Relaxed structures: P4/mmm MnIr(110) on Fm-3m LaMg3(110)

6 cells of MnIr(110) on 2 of LaMg3(110), with [1-10] along [001]; the film is strained by −2.1% and −3.2% in the plane and +2.9% along its normal. The learned potential PET-MAD placed the film on the substrate, for up to three pairs of terminations. DFT then relaxed up to 6 Å on each side of the interface, with the rest of the substrate held and the rest of the film rigid, and the same atoms of each slab alone.

The interface (36 Ir, 10 La, 30 Mg and 36 Mn atoms), relaxed in r2SCAN+rVV10:
112
Lattice="0 7.4696 0 -10.5636 0 0 0 0 38.4" pbc="T T F"
Mg -7.931 1.953 7.685
Mg -2.65 1.953 7.685
Mg -7.93 5.513 7.682
Mg -2.649 5.513 7.682
La -5.291 7.466 7.838
La -0.009 7.466 7.838
Mg -5.287 3.732 8.02
Mg -0.006 3.732 8.02
La -7.925 3.737 10.368
La -2.643 3.737 10.368
Mg -7.925 7.466 10.382
Mg -2.643 7.466 10.382
Mg -5.283 1.846 10.455
Mg -0.001 1.846 10.455
Mg -5.283 5.622 10.455
Mg -0.001 5.622 10.455
La -5.282 0 13.03
La 0 0 13.03
Mg -7.923 1.867 13.03
Mg -2.641 1.867 13.03
Mg -5.282 3.735 13.03
Mg 0 3.735 13.03
Mg -7.923 5.602 13.03
Mg -2.641 5.602 13.03
La -7.923 3.735 15.572
Mg -7.922 0 15.657
Mg -2.642 0 15.745
Mg -5.279 1.844 15.712
Mg -0.005 1.844 15.709
La -2.641 3.735 15.669
Mg -5.277 5.623 15.707
Mg -0.003 5.627 15.713
Mg -7.914 2.262 18.396
Mg -4.94 3.736 18.416
Mg -0.346 3.733 18.415
Mg -7.927 5.205 18.396
La -10.426 0.003 18.465
La -5.419 7.464 18.461
Mg -2.644 1.806 18.593
Mg -2.642 5.664 18.594
Mn -2.647 0.004 20.742
Ir -4.481 1.892 20.729
Ir -0.797 1.892 20.724
Mn -2.648 3.734 20.69
Ir -4.493 5.582 20.724
Ir -0.819 5.581 20.733
Mn -9.528 3.746 20.773
Mn -6.333 3.731 20.77
Ir -7.94 1.717 20.892
Ir -7.926 5.758 20.891
Mn -6.141 0.007 21.108
Mn -9.722 7.465 21.112
Mn -2.647 1.905 22.713
Mn -2.651 5.569 22.716
Ir -4.344 0.003 22.784
Ir -0.954 0.001 22.786
Mn -9.707 1.88 22.842
Mn -6.157 1.883 22.832
Ir -7.93 3.737 22.815
Ir -4.434 3.736 22.754
Ir -0.864 3.737 22.755
Mn -9.705 5.591 22.835
Mn -6.154 5.594 22.838
Ir -7.931 0.002 22.936
Mn -2.649 3.737 24.74
Mn -9.718 0.004 24.806
Mn -6.142 0.001 24.805
Mn -2.649 0.002 24.799
Ir -7.929 1.878 24.804
Ir -4.391 1.878 24.765
Ir -0.91 1.877 24.766
Mn -9.702 3.735 24.787
Mn -6.159 3.738 24.786
Ir -7.931 5.596 24.804
Ir -4.388 5.596 24.765
Ir -0.907 5.596 24.767
Ir -7.931 0.002 26.753
Ir -4.409 0.002 26.753
Ir -0.888 0.002 26.753
Mn -9.691 1.869 26.753
Mn -6.17 1.869 26.753
Mn -2.649 1.869 26.753
Ir -7.931 3.737 26.753
Ir -4.409 3.737 26.753
Ir -0.888 3.737 26.753
Mn -9.691 5.604 26.753
Mn -6.17 5.604 26.753
Mn -2.649 5.604 26.753
Mn -9.691 0.002 28.739
Mn -6.17 0.002 28.739
Mn -2.649 0.002 28.739
Ir -7.931 1.869 28.739
Ir -4.409 1.869 28.739
Ir -0.888 1.869 28.739
Mn -9.691 3.737 28.739
Mn -6.17 3.737 28.739
Mn -2.649 3.737 28.739
Ir -7.931 5.604 28.739
Ir -4.409 5.604 28.739
Ir -0.888 5.604 28.739
Ir -7.931 0.002 30.725
Ir -4.409 0.002 30.725
Ir -0.888 0.002 30.725
Mn -9.691 1.869 30.725
Mn -6.17 1.869 30.725
Mn -2.649 1.869 30.725
Ir -7.931 3.737 30.725
Ir -4.409 3.737 30.725
Ir -0.888 3.737 30.725
Mn -9.691 5.604 30.725
Mn -6.17 5.604 30.725
Mn -2.649 5.604 30.725

The strained slab of P4/mmm MnIr(110) alone (36 Ir and 36 Mn atoms), relaxed in r2SCAN+rVV10:
72
Lattice="0 7.4696 0 -10.5636 0 0 0 0 23.04" pbc="T T F"
Mn -9.695 0.004 6.516
Mn -6.174 0.004 6.517
Mn -2.653 0.004 6.516
Mn -9.695 3.738 6.516
Mn -6.174 3.738 6.517
Mn -2.653 3.738 6.516
Ir -7.935 1.871 6.645
Ir -4.413 1.871 6.645
Ir -0.892 1.871 6.645
Ir -7.935 5.606 6.645
Ir -4.413 5.606 6.645
Ir -0.892 5.606 6.645
Ir -7.935 0.004 8.574
Ir -4.413 0.004 8.575
Ir -0.892 0.004 8.575
Mn -9.695 1.871 8.581
Mn -6.174 1.871 8.581
Mn -2.653 1.871 8.581
Ir -7.935 3.738 8.574
Ir -4.413 3.738 8.574
Ir -0.892 3.738 8.575
Mn -9.695 5.606 8.581
Mn -6.174 5.606 8.581
Mn -2.653 5.606 8.581
Mn -9.695 0.004 10.542
Mn -6.174 0.004 10.542
Mn -2.653 0.004 10.542
Mn -9.695 3.738 10.542
Mn -6.174 3.738 10.542
Mn -2.653 3.738 10.542
Ir -7.935 1.871 10.551
Ir -4.413 1.871 10.551
Ir -0.892 1.871 10.551
Ir -7.935 5.606 10.551
Ir -4.413 5.606 10.551
Ir -0.892 5.606 10.551
Ir -7.934 0.004 12.513
Ir -4.413 0.004 12.513
Ir -0.892 0.004 12.513
Mn -9.695 1.871 12.513
Mn -6.174 1.871 12.513
Mn -2.653 1.871 12.513
Ir -7.934 3.738 12.513
Ir -4.413 3.738 12.513
Ir -0.892 3.738 12.513
Mn -9.695 5.606 12.513
Mn -6.174 5.606 12.513
Mn -2.653 5.606 12.513
Mn -9.695 0.004 14.499
Mn -6.174 0.004 14.499
Mn -2.653 0.004 14.499
Ir -7.934 1.871 14.499
Ir -4.413 1.871 14.499
Ir -0.892 1.871 14.499
Mn -9.695 3.738 14.499
Mn -6.174 3.738 14.499
Mn -2.653 3.738 14.499
Ir -7.934 5.606 14.499
Ir -4.413 5.606 14.499
Ir -0.892 5.606 14.499
Ir -7.934 0.004 16.485
Ir -4.413 0.004 16.485
Ir -0.892 0.004 16.485
Mn -9.695 1.871 16.485
Mn -6.174 1.871 16.485
Mn -2.653 1.871 16.485
Ir -7.934 3.738 16.485
Ir -4.413 3.738 16.485
Ir -0.892 3.738 16.485
Mn -9.695 5.606 16.485
Mn -6.174 5.606 16.485
Mn -2.653 5.606 16.485
